Relaxed surfaces of Li2MgNi3O8 (P4332)

Miller indices refer to the conventional cell with roughly a = 8.0 Å. A slab's termination, or an adsorbate's site, needn't be the most stable one. Unless it was free, the lattice is the bulk crystal's, which may come from another functional.

A (100) slab (16 Li, 8 Mg, 24 Ni and 64 O atoms), relaxed in r2SCAN:
112
Lattice="8.0392 0 0 0 8.0392 0 0 0 30.3352" pbc="T T F"
Li 5.164 6.614 7.67
O 1.279 5.095 7.891
O 3.174 6.756 8.027
O 5.133 1.103 8.085
O 4.88 4.748 8.12
O 6.764 2.816 8.165
Ni 4.969 2.918 8.245
O 3.096 3.06 8.218
Ni 3.003 4.971 8.187
Mg 1.149 7.035 8.164
O 0.732 1.016 8.301
Ni 6.925 1.033 8.315
O 6.987 7.204 8.328
Li 0.063 4.048 8.872
Li 3.917 0.074 9.155
O 4.778 2.951 10.031
O 3.028 4.836 9.977
O 7.106 0.916 10.102
Ni 0.932 1.063 10.147
O 2.757 1.148 10.149
Ni 2.929 2.986 10.087
Mg 5.064 5.006 10.142
O 1.067 2.946 10.209
Ni 7.043 7.076 10.199
O 0.859 7.258 10.167
O 7.084 5.24 10.286
O 5.183 7.039 10.353
Li 2.034 6.056 11.111
Li 6.011 2.019 11.216
O 2.851 3.017 11.943
O 0.963 1.233 12.016
Ni 0.998 3.076 12.084
O 7.183 3.24 12.131
Ni 7.113 5.083 12.145
O 6.972 6.952 12.071
Mg 2.997 0.986 12.172
O 0.943 4.948 12.221
O 5.266 5.157 12.165
Ni 5.097 7.016 12.211
O 3.251 6.992 12.306
O 5.043 0.833 12.384
Li 4.048 3.975 13.13
Li 0.029 0.011 13.194
O 1.021 3.156 13.933
O 7.27 5.039 14.007
Ni 1.076 5.01 14.092
O 1.245 6.867 14.139
O 4.964 7.079 14.089
O 3.17 0.747 14.194
Ni 5.026 0.913 14.233
Mg 7.031 3.004 14.166
O 2.949 5.07 14.232
Ni 3.091 6.941 14.163
O 4.997 2.758 14.315
O 6.881 0.968 14.395
Li 1.975 1.965 15.135
Li 6.064 5.984 15.2
O 1.158 4.987 15.94
O 3.042 6.778 16.02
O 5.091 1.051 16.104
O 4.87 4.766 16.141
Ni 3.013 4.932 16.102
Ni 6.963 0.991 16.243
O 6.794 2.847 16.196
Ni 4.948 2.921 16.172
O 3.076 3.06 16.246
Mg 1.008 7.024 16.17
O 0.769 1.019 16.328
O 7.018 7.176 16.402
Li 8.01 4.03 17.142
Li 3.991 7.995 17.205
O 4.788 2.972 18.029
O 2.996 4.852 17.951
O 7.097 0.928 18.114
Ni 2.943 2.996 18.124
Ni 0.926 1.063 18.19
O 2.773 1.138 18.17
Mg 5.042 5.005 18.163
O 0.857 7.259 18.204
O 1.068 2.932 18.264
O 7.076 5.253 18.319
Ni 7.041 7.095 18.251
O 5.188 7.037 18.392
Li 2.028 6.038 19.119
Li 6.005 2.037 19.224
O 0.955 1.221 20.049
O 2.856 3.019 19.983
Ni 0.996 3.057 20.136
O 6.973 6.966 20.127
Mg 2.975 0.986 20.193
O 7.181 3.238 20.168
O 0.933 4.936 20.233
Ni 7.107 5.083 20.188
O 5.282 5.167 20.186
Ni 5.11 7.006 20.248
O 3.261 6.971 20.304
O 5.011 0.817 20.358
Li 4.122 4.093 21.18
Li 7.976 0.028 21.464
O 1.052 3.184 22.007
O 7.308 5.035 22.034
Ni 1.114 5.053 22.02
Ni 5.036 0.952 22.148
Ni 3.07 6.938 22.09
O 4.944 7.08 22.117
O 3.16 0.728 22.215
Mg 6.891 3.015 22.171
O 2.906 5.122 22.25
O 1.276 6.836 22.171
O 4.865 2.736 22.309
O 6.76 1.075 22.444
Li 2.875 2.595 22.665

A (100) slab (16 Li, 8 Mg, 24 Ni and 64 O atoms), relaxed in r2SCAN with the first 50 atoms held:
112
Lattice="8.0392 0 0 0 8.0392 0 0 0 29.6624" pbc="T T F"
Ni 0.932 1.078 11.417
O 2.778 1.158 11.393
Mg 5.025 5.025 11.417
O 0.852 7.271 11.441
O 1.07 2.95 11.481
Ni 7.034 7.107 11.49
O 7.058 5.262 11.57
O 5.177 7.058 11.654
Li 2.041 6.061 12.39
Li 5.998 2.041 12.453
O 2.862 3.038 13.189
O 0.981 1.242 13.274
Mg 3.015 1.005 13.427
Ni 1.005 3.088 13.354
O 7.187 3.252 13.403
Ni 7.107 5.098 13.427
O 6.97 6.97 13.362
O 0.94 4.96 13.491
O 5.262 5.177 13.45
Ni 5.098 7.034 13.5
O 3.252 7.011 13.579
O 5.048 0.852 13.664
Li 4.051 3.988 14.4
Li 0.032 0.032 14.463
O 1.029 3.168 15.199
O 7.271 5.048 15.283
Mg 7.034 3.015 15.436
Ni 1.078 5.025 15.363
O 1.242 6.881 15.413
Ni 3.088 6.961 15.436
O 4.96 7.099 15.372
O 3.168 0.768 15.46
Ni 5.025 0.932 15.509
O 2.95 5.089 15.501
O 5.001 2.778 15.589
O 6.881 0.981 15.674
Li 1.978 1.978 16.41
Li 6.061 5.998 16.473
O 1.158 5.001 17.209
O 3.038 6.797 17.293
O 5.089 1.07 17.381
Ni 4.951 2.942 17.446
O 4.872 4.787 17.422
Ni 3.015 4.951 17.373
Mg 1.005 7.034 17.446
Ni 6.961 1.005 17.519
O 6.797 2.862 17.47
O 3.079 3.079 17.511
O 0.768 1.029 17.599
O 7.011 7.187 17.683
O 0.969 3.234 7.181
O 7.329 5.007 7.341
O 3.172 0.707 7.447
Mg 7.036 3.029 7.416
O 1.278 6.802 7.363
O 4.866 7.139 7.363
Ni 1.033 4.959 7.47
O 2.955 5.076 7.49
Ni 3.074 6.946 7.509
Ni 4.966 0.875 7.599
O 4.992 2.726 7.571
O 6.819 0.959 7.656
Li 1.995 2.017 8.175
Li 6.056 6.017 8.278
O 1.18 5.019 9.256
O 3.026 6.785 9.296
O 5.079 1.084 9.386
O 6.795 2.861 9.442
Ni 4.954 2.955 9.406
O 4.879 4.79 9.384
Ni 3.033 4.941 9.35
Mg 0.95 7.073 9.357
Ni 6.956 1.014 9.488
O 3.077 3.082 9.475
O 0.759 1.049 9.561
O 6.987 7.193 9.653
Li 7.981 4.038 10.377
Li 3.976 8.009 10.466
O 3.002 4.867 11.209
Ni 2.944 3.014 11.344
O 4.785 2.992 11.28
O 7.104 0.936 11.371
Li 8.034 4.032 18.377
Li 3.973 8.005 18.462
O 2.981 4.87 19.245
O 4.777 2.996 19.296
O 7.099 0.935 19.431
O 2.793 1.147 19.431
Ni 2.944 3.01 19.39
Mg 5.029 5 19.435
Ni 0.946 1.061 19.463
O 1.08 2.915 19.481
O 7.08 5.249 19.546
Ni 7.057 7.093 19.519
O 0.853 7.267 19.462
O 5.207 7.026 19.635
Li 5.847 2.113 20.533
Li 1.914 6.114 20.477
O 1.003 1.222 21.348
O 2.852 3.045 21.27
Ni 0.978 3.095 21.334
Mg 3.107 0.903 21.418
Ni 7.124 5.016 21.389
O 6.997 6.923 21.406
Ni 5.095 7.016 21.421
O 7.214 3.21 21.532
O 5.265 5.147 21.473
O 0.891 4.874 21.595
O 3.316 6.922 21.598
O 5.114 0.753 21.712
Li 7.215 0.739 21.905
Li 3.423 4.858 21.901

A (210) slab (24 Li, 12 Mg, 36 Ni and 96 O atoms), relaxed in r2SCAN:
168
Lattice="8.0392 0 0 0 17.9763 0 0 0 25.1907" pbc="T T F"
O 6.639 9.292 7.382
O 4.801 4.442 7.643
Li 3.59 13.581 7.631
O 0.9 13.716 7.636
O 2.907 1.429 7.676
Mg 2.855 4.593 7.829
O 3.134 9.34 7.766
Ni 5.044 9.256 7.753
O 5.376 13.958 7.818
O 7.079 0.423 7.932
Mg 1.048 0.707 7.893
O 0.969 4.96 7.893
Ni 7.135 13.766 7.888
Li 5.96 5.931 8.082
O 7.361 12.039 8.258
O 3.077 2.656 8.447
O 1.167 7.51 8.524
O 4.771 7.633 8.454
Ni 1.072 12.153 8.549
Ni 4.954 2.961 8.605
Ni 2.911 7.692 8.632
O 2.979 12.085 8.601
O 5.273 16.481 8.631
O 6.78 2.92 8.663
Ni 7.057 16.723 8.711
O 0.909 16.846 8.743
Li 8.032 8.997 8.79
Li 1.513 15.057 8.798
Li 3.987 0.007 8.914
O 2.855 5.997 9.296
O 4.893 10.217 9.251
Ni 3.041 10.355 9.342
O 1.197 10.485 9.314
O 7.059 14.978 9.291
Ni 1.008 5.916 9.411
O 3.31 14.684 9.397
Ni 5.18 14.838 9.425
Ni 6.958 1.33 9.557
O 5.112 1.367 9.566
O 7.179 5.97 9.602
O 0.759 1.325 9.707
Li 6.113 11.613 9.746
Li 1.926 2.73 10.046
O 3.038 8.689 10.146
O 4.93 3.757 10.233
O 1.291 13.036 10.185
Mg 7.058 4.064 10.315
Ni 3.149 13.007 10.255
O 5.027 13.149 10.348
O 1.035 4.324 10.406
Mg 5.064 8.473 10.367
O 7.155 17.612 10.358
Ni 0.975 17.606 10.467
O 2.818 17.657 10.498
O 7.073 8.497 10.572
Li 4.019 5.421 10.764
Li -0.001 14.413 10.887
O 3.065 11.29 10.951
Ni 4.95 2.199 11.245
O 6.782 2.21 11.188
O 0.94 6.655 11.204
Mg 1.03 11.205 11.2
O 5.108 15.493 11.201
Mg 3.096 15.766 11.221
Ni 7.116 6.766 11.274
O 3.087 2.199 11.41
O 5.262 6.75 11.375
O 7.031 11.105 11.419
O 1.045 15.969 11.369
Li 2.019 8.096 11.745
Li 6.033 17.074 11.8
O 3.225 13.841 11.9
O 4.818 0.577 12.135
Ni 1.08 5.024 12.116
O 7.275 5.098 12.079
Ni 5.078 13.867 12.084
O 1.105 0.347 12.179
Ni 2.974 0.512 12.176
O 5.187 9.231 12.242
Ni 7.041 9.401 12.182
O 6.924 13.736 12.218
O 2.957 4.908 12.269
O 0.857 9.512 12.323
Li 8.034 1.855 12.635
Li 4.015 10.728 12.556
O 4.876 3.072 12.868
O 1.167 3.352 12.949
O 6.977 7.675 12.921
Ni 3.021 3.183 13.009
Ni 6.994 12.072 13.015
O 5.125 12.236 13.012
O 2.905 16.824 12.973
O 3.256 7.486 13.111
Ni 5.1 7.559 13.075
O 0.798 12.007 13.056
Ni 1.058 16.693 13.107
O 7.245 16.718 13.291
Li 6.039 4.488 13.446
Li 2.013 13.486 13.391
O 3.011 1.478 13.772
O 1.242 5.833 13.816
O 7.107 10.384 13.78
O 5.065 14.59 13.822
Ni 3.096 5.817 13.917
Ni 0.931 10.384 13.945
Mg 5.049 1.378 13.991
O 4.96 5.928 13.987
O 2.762 10.373 14.003
Mg 7.115 14.794 13.97
O 1.088 15.067 13.99
O 7.084 1.294 14.24
Li 4.019 16.147 14.303
Li 8.038 7.163 14.426
O 3.053 4.086 14.619
O 6.837 12.903 14.693
Ni 4.994 12.953 14.724
Mg 1.044 4.11 14.824
O 5.055 8.259 14.785
O 3.135 12.948 14.833
O 1.007 17.411 14.842
Mg 3.039 8.519 14.876
Ni 7.169 17.553 14.936
O 7.058 3.894 15.045
O 0.91 8.826 14.958
O 5.311 17.523 15.005
Li 5.945 9.853 15.145
Li 2.094 0.97 15.445
O 4.779 11.258 15.484
O 3.159 6.614 15.588
O 1.092 11.217 15.624
Ni 2.939 11.253 15.634
Ni 7.061 2.229 15.848
Ni 5.027 6.667 15.78
Ni 1.161 15.722 15.765
O 7.329 15.876 15.793
O 5.216 2.098 15.877
O 0.873 2.367 15.939
O 6.875 6.587 15.895
O 3.039 15.582 15.9
Li 8.007 12.576 16.277
Li 4.012 3.586 16.4
O 4.929 13.714 16.448
Li 5.533 15.503 16.393
O 2.76 9.663 16.528
Ni 3.037 13.836 16.48
Ni 5.091 0.431 16.642
O 6.998 0.498 16.59
Ni 6.931 4.891 16.559
Ni 0.935 9.622 16.586
O 1.253 14.079 16.56
O 0.751 4.951 16.736
O 5.186 5.074 16.667
O 7.096 9.927 16.744
O 3.342 0.545 16.933
Li 1.94 6.652 17.109
O 4.988 7.623 17.297
Mg 5.068 11.877 17.298
O 3.059 12.16 17.259
Ni 3.115 16.794 17.303
O 7.154 3.243 17.425
Ni 1.024 3.327 17.438
Mg 6.874 7.991 17.361
O 1.357 16.602 17.372
O 0.781 8.141 17.548
O 6.926 11.154 17.515
O 4.92 16.844 17.554
Li 7.61 16.978 17.559
O 2.62 3.291 17.808

A (111) slab (24 Li, 12 Mg, 36 Ni and 96 O atoms), relaxed in r2SCAN with the first 56 atoms held:
168
Lattice="11.3692 0 0 5.6846 9.846 0 0 0 27.6825" pbc="T T F"
Ni 8.475 1.552 11.801
Ni 2.791 1.73 11.801
Ni 5.788 6.564 11.801
Mg 11.369 6.564 11.801
Li 0 0 12.436
Li 8.572 4.897 12.363
Li 14.211 4.975 12.363
Li 11.324 9.82 12.363
O 4.113 1.052 12.899
O 8.402 3.036 12.899
O 4.539 5.759 12.899
O 9.672 0.767 12.997
O 7.197 0.873 12.999
O 1.512 1.086 12.997
O 2.842 3.176 12.999
O 7.014 5.796 12.999
O 5.869 7.993 12.997
O 5.685 3.282 13.074
O 11.494 3.423 13.173
O 10.099 5.762 13.201
O 12.699 5.865 13.201
O 8.586 8.026 13.173
O 11.31 8.065 13.201
O 14.027 8.243 13.173
Ni 7.054 2.432 14.038
Ni 4.263 2.521 14.038
Ni 5.736 4.893 14.038
Mg 2.842 0 14.122
Ni 8.424 0 14.122
Mg 9.948 2.462 14.122
Ni 1.473 2.551 14.122
Ni 7.157 7.295 14.122
Mg 4.263 7.385 14.122
Ni 11.421 4.953 14.207
Ni 9.948 7.325 14.207
Ni 12.739 7.414 14.207
O 5.625 1.781 15.044
O 7.014 3.981 15.044
O 4.414 4.084 15.044
O 8.342 1.603 15.071
O 2.902 1.82 15.071
O 5.81 6.423 15.071
O 11.554 1.853 15.248
O 12.699 4.05 15.245
O 11.369 6.564 15.17
O 8.527 6.67 15.245
O 7.197 8.76 15.248
O 12.882 8.973 15.245
O 15.357 9.079 15.248
O 10.224 4.088 15.345
O 14.087 6.81 15.345
O 9.797 8.794 15.345
Li 0 0 15.808
Li 5.64 0.026 15.881
Li 2.887 4.949 15.881
Li 8.527 4.871 15.881
Ni 5.766 0.052 7.317
Ni 2.847 4.827 7.317
Ni 8.441 4.967 7.317
Mg 0 0 7.395
Li 5.685 3.282 7.835
O 9.803 4.298 8.22
O 14.115 6.34 8.22
O 10.19 9.054 8.22
O 5.861 1.529 8.299
O 4.079 4.006 8.299
O 12.788 4.108 8.342
O 7.114 4.311 8.299
O 8.533 6.563 8.342
O 12.787 9.021 8.342
O 11.369 6.564 8.376
O 8.591 1.462 8.507
O 11.303 1.526 8.525
O 2.656 1.675 8.507
O 5.807 6.709 8.507
O 15.765 9.026 8.525
O 7.039 9.14 8.525
Li 11.235 3.337 8.839
Li 14.231 8.061 8.839
Li 8.642 8.294 8.839
Ni 12.735 5.707 9.347
Ni 9.944 5.81 9.347
Ni 11.429 8.175 9.347
Ni 7.162 0.74 9.438
Ni 2.744 3.274 9.438
Ni 7.148 5.833 9.438
Mg 4.282 0.89 9.488
Mg 8.458 3.263 9.488
Mg 4.315 5.693 9.488
Ni 9.932 0.771 9.56
Ni 1.386 0.859 9.56
Ni 5.736 8.216 9.56
O 14.042 4.884 10.375
O 11.298 5.033 10.354
O 8.577 5.089 10.375
O 12.731 7.267 10.354
O 10.079 7.391 10.354
O 11.488 9.719 10.375
O 0 0 10.517
O 8.535 0.09 10.574
O 7.181 2.186 10.599
O 1.495 2.409 10.574
O 3.987 2.534 10.599
O 5.886 5.126 10.599
O 7.024 7.347 10.574
O 2.728 0.228 10.66
O 9.808 2.248 10.66
O 4.519 7.37 10.66
Li 5.685 3.282 11.19
Li 11.329 3.3 11.361
Li 8.563 8.231 11.361
Li 14.216 8.161 11.361
Mg 5.685 3.282 16.455
Ni 11.475 3.282 16.464
Ni 8.474 8.114 16.464
Ni 14.159 8.297 16.464
Li 2.894 1.599 17.059
Li 8.537 1.706 17.059
Li 5.623 6.54 17.059
Li 11.369 6.564 17.156
O 10.246 2.488 17.56
O 12.703 2.523 17.638
O 11.545 4.689 17.629
O 9.658 7.349 17.629
O 7.203 7.43 17.638
O 15.461 7.629 17.56
O 12.905 7.653 17.629
O 8.401 9.575 17.56
O 14.202 9.739 17.638
O 0 0 17.708
O 5.772 0.117 17.797
O 4.404 2.5 17.807
O 7.002 2.564 17.807
O 2.9 4.789 17.797
O 5.648 4.782 17.807
O 8.382 4.94 17.797
Ni 11.443 1.603 18.702
Ni 7.036 8.981 18.702
Ni 15.629 9.108 18.702
Ni 5.712 1.66 18.826
Ni 12.872 4.038 18.792
Ni 4.266 4.07 18.826
Ni 7.076 4.117 18.826
Ni 8.43 6.526 18.792
Ni 12.806 9.129 18.792
Mg 9.973 4.112 18.857
Mg 14.19 6.581 18.857
Mg 9.944 8.999 18.857
O 1.375 0.701 19.605
O 10.075 0.84 19.605
O 5.604 8.305 19.605
O 7.062 0.816 19.733
O 11.559 3.117 19.741
O 2.86 3.322 19.733
O 12.744 5.514 19.746
O 7.132 5.708 19.733
O 9.772 5.899 19.746
O 8.289 8.124 19.741
O 11.592 8.28 19.746
O 14.26 8.452 19.741
O 5.685 3.282 19.787
O 4.482 0.868 19.853
O 8.376 3.448 19.853
O 4.195 5.53 19.853
Li 2.845 1.59 20.435
Li 8.569 1.669 20.435
Li 5.639 6.587 20.435
Li 11.369 6.564 20.479

A (110) slab (16 Li, 8 Mg, 24 Ni and 64 O atoms), relaxed in r2SCAN with the first 51 atoms held:
112
Lattice="8.0392 0 0 0 11.3692 0 0 0 24.6034" pbc="T T F"
O 6.97 0 10.187
O 7.099 2.842 10.187
Ni 4.951 5.633 10.226
O 6.797 5.56 10.187
Ni 1.078 8.579 10.226
O 7.271 8.652 10.187
Ni 0.932 2.894 10.33
Ni 5.098 11.318 10.33
O 2.778 2.967 10.369
O 3.079 5.685 10.37
O 2.95 8.527 10.37
O 3.252 11.244 10.369
O 4.872 6.955 11.515
O 1.158 7.257 11.515
Ni 2.942 4.315 11.648
O 4.787 4.355 11.574
Ni 3.015 7.106 11.596
O 1.242 9.857 11.574
Ni 3.088 9.896 11.648
Li 0.032 0 11.744
Mg 3.015 1.421 11.699
Li 5.998 2.842 11.744
O 1.07 4.172 11.699
Li 8.008 5.729 11.699
Li 6.061 8.482 11.699
O 4.96 10.04 11.699
O 5.048 1.145 11.759
O 0.981 1.697 11.759
O 2.991 5.744 12.845
O 3.038 8.467 12.845
O 2.862 3.027 12.97
O 3.168 11.185 12.97
Ni 1.005 2.946 13.12
Mg 5.025 5.685 13.12
Mg 1.005 8.527 13.12
Ni 5.025 11.266 13.12
O 7.187 3.027 13.271
O 6.881 11.185 13.271
O 7.058 5.744 13.396
O 7.011 8.467 13.396
Li 1.978 0 14.497
O 5.001 1.145 14.482
Mg 7.034 1.421 14.542
O 1.029 1.697 14.482
Li 4.051 2.842 14.497
O 0.94 4.172 14.542
Li 2.041 5.729 14.542
Li 3.988 8.482 14.542
O 5.089 10.04 14.542
Ni 7.107 4.315 14.593
Ni 6.961 9.896 14.593
O 3.059 0.703 7.237
O 2.97 2.139 7.237
O 3.282 5.337 7.19
O 2.747 8.874 7.19
Mg 4.95 0.118 7.541
Mg 1.079 2.725 7.541
Ni 4.889 5.497 7.584
O 6.767 5.468 7.56
Ni 1.141 8.714 7.584
O 7.301 8.744 7.56
O 6.999 0.078 7.691
O 7.07 2.764 7.691
Li 2.035 5.686 8.675
Li 3.994 8.525 8.675
Li 2.083 0.09 8.834
Li 3.946 2.752 8.834
O 4.99 6.836 8.793
Mg 7.034 7.106 8.773
O 1.039 7.376 8.793
O 0.792 4.161 8.931
Ni 6.974 4.2 8.884
O 5.098 4.292 8.908
O 0.932 9.92 8.908
Ni 7.094 10.011 8.884
O 5.237 10.051 8.931
Ni 7.034 1.421 8.967
O 5.188 1.318 9.086
O 0.841 1.524 9.086
Ni 7.034 7.106 14.647
O 5.264 4.351 14.67
O 5.182 6.977 14.71
O 0.847 7.235 14.71
O 0.766 9.861 14.67
Ni 1.042 2.895 15.932
O 7.258 2.963 15.877
O 6.952 5.686 15.887
O 7.117 8.525 15.887
O 6.811 11.249 15.877
Ni 4.987 11.317 15.932
O 2.902 2.878 16.016
O 3.249 5.643 16.021
O 2.781 8.568 16.021
O 3.127 11.333 16.016
Ni 5.078 5.687 16.054
Ni 0.951 8.524 16.054
Ni 3.015 1.421 17.031
O 4.797 1.317 17.147
O 1.232 1.526 17.147
Li 5.881 2.86 17.136
Ni 3.067 4.245 17.121
Ni 2.962 9.966 17.121
Li 0.148 11.352 17.136
O 1.288 4.169 17.254
O 4.808 4.362 17.344
Li 0.185 5.723 17.261
Mg 3.015 7.106 17.311
Li 5.844 8.489 17.261
O 1.221 9.849 17.344
O 4.742 10.043 17.254
O 4.936 6.933 17.405
O 1.093 7.279 17.405
